Relaxed point defects in Al3Cu2Ni (R-3m)

Each is one defect in a periodic cell, named by the atoms that it adds and removes. Nearby atoms may have rearranged, and its site needn't be the most stable one. Unless it was free, the lattice is the bulk crystal's, which may come from another functional.

One interstitial H atom (Al24Cu16HNi8), relaxed in r2SCAN with the lattice free:
49
Lattice="4.075 7.0695 0.0155 12.2349 7.0638 0.0311 16.2925 9.4065 -10.8442" pbc="T T T"
Al 20.389 14.133 -10.127
Al 22.476 17.689 -10.066
Al 26.512 17.655 -10.111
Al 28.583 21.216 -10.096
Ni 16.329 11.779 -9.131
Ni 18.365 15.316 -9.121
Ni 22.444 15.315 -9.115
Ni 24.48 18.846 -9.103
Al 18.364 12.958 -8.494
Al 20.404 16.493 -8.507
Al 24.482 16.488 -8.479
Al 26.518 20.023 -8.5
Cu 14.289 10.603 -7.653
Cu 16.318 14.134 -7.661
Cu 20.405 14.137 -7.637
Cu 22.435 17.666 -7.599
Al 16.317 11.786 -6.712
Al 18.357 15.311 -6.707
Al 22.443 15.302 -6.696
Al 24.48 18.847 -6.691
Cu 12.244 9.431 -5.717
Cu 14.271 12.952 -5.705
Cu 18.367 12.952 -5.702
Cu 20.401 16.492 -5.702
Cu 14.285 10.594 -5.08
Cu 16.317 14.133 -5.125
Cu 20.396 14.138 -5.065
Cu 22.438 17.668 -5.053
Al 10.205 8.244 -4.104
Al 12.242 11.781 -4.096
Al 16.32 11.78 -4.088
Al 18.349 15.307 -4.084
Cu 12.249 9.433 -3.153
Cu 14.258 12.945 -3.155
Cu 18.372 12.955 -3.138
Cu 20.392 16.486 -3.136
Al 16.294 14.12 -2.381
Al 8.174 7.071 -2.289
Al 10.201 10.602 -2.335
Al 14.289 10.607 -2.274
Ni 10.214 8.256 -1.689
Ni 12.251 11.786 -1.673
Ni 16.335 11.781 -1.674
Ni 18.343 15.303 -1.645
Al 6.158 5.812 -0.676
Al 8.191 9.442 -0.676
Al 12.19 9.491 -0.66
Al 14.311 12.976 -0.666
H 17.319 14.712 -0.707
